Relaxed point defects in BaCa4Te5 (P63/mmc)

Each is one defect in a periodic cell, named by the atoms that it adds and removes. Nearby atoms may have rearranged, and its site needn't be the most stable one. Unless it was free, the lattice is the bulk crystal's, which may come from another functional.

One Te vacancy (Ba8Ca32Te39), relaxed in r2SCAN+rVV10:
79
Lattice="-9.1116 0 0 4.5558 -7.8909 0 0 0 37.7626" pbc="T T T"
Te -2.275 -3.944 0.022
Te 2.275 -3.944 0.022
Te -4.556 0 0.039
Te 0 -0.003 0.022
Ca -4.556 -5.261 1.817
Ca 0 -5.25 1.837
Ca -6.843 -1.321 1.837
Ca -2.268 -1.321 1.837
Te -2.291 -6.568 3.65
Te 2.291 -6.568 3.65
Te -4.556 -2.646 3.65
Te 0 -2.63 3.669
Ca -4.556 0 5.428
Ca -4.556 -7.863 5.459
Ca -6.81 -3.959 5.459
Ca -2.302 -3.959 5.459
Te 0 -5.265 7.207
Te -6.83 -1.313 7.207
Te -2.282 -1.313 7.207
Ba -2.302 -6.562 9.405
Ba 2.302 -6.562 9.405
Ba -4.556 -2.658 9.405
Ba 0 -2.63 9.438
Te -4.556 -5.261 11.634
Te 0 -5.266 11.626
Te -6.829 -1.313 11.626
Te -2.282 -1.313 11.626
Ca -2.275 -3.943 13.428
Ca 2.275 -3.943 13.428
Ca -4.556 0 13.425
Ca 0 -0.004 13.428
Te -2.278 -6.576 15.237
Te 2.278 -6.576 15.237
Te -4.556 -2.63 15.237
Te 0 -2.63 15.243
Ca -4.556 -5.261 17.05
Ca 0 -5.262 17.051
Ca -6.833 -1.315 17.051
Ca -2.279 -1.315 17.051
Te -2.278 -3.946 18.865
Te 2.278 -3.946 18.865
Te -4.556 0 18.866
Te 0 0.001 18.865
Ca -2.278 -6.576 20.677
Ca 2.278 -6.576 20.677
Ca -4.556 -2.631 20.677
Ca 0 -2.63 20.677
Te -4.556 -5.261 22.492
Te 0 -5.26 22.491
Te -6.834 -1.315 22.491
Te -2.278 -1.315 22.491
Ca -2.278 -3.945 24.303
Ca 2.278 -3.945 24.303
Ca -4.556 0 24.302
Ca 0 0 24.303
Te -2.278 -6.576 26.102
Te 2.278 -6.576 26.102
Te -4.556 -2.63 26.102
Te 0 -2.63 26.103
Ba -4.556 -5.261 28.322
Ba 0 -5.26 28.323
Ba -6.834 -1.315 28.323
Ba -2.278 -1.315 28.323
Te -2.278 -6.576 30.55
Te 2.278 -6.576 30.55
Te -4.556 -2.631 30.55
Te 0 -2.63 30.552
Ca 4.556 -7.89 32.344
Ca -2.279 -3.946 32.344
Ca 2.279 -3.946 32.344
Ca -4.556 0 32.342
Te -4.556 -5.261 34.165
Te 0 -5.262 34.161
Te -6.832 -1.314 34.161
Te -2.279 -1.314 34.161
Ca -2.275 -6.577 35.971
Ca 2.275 -6.577 35.971
Ca -4.556 -2.627 35.971
Ca 0 -2.63 35.964
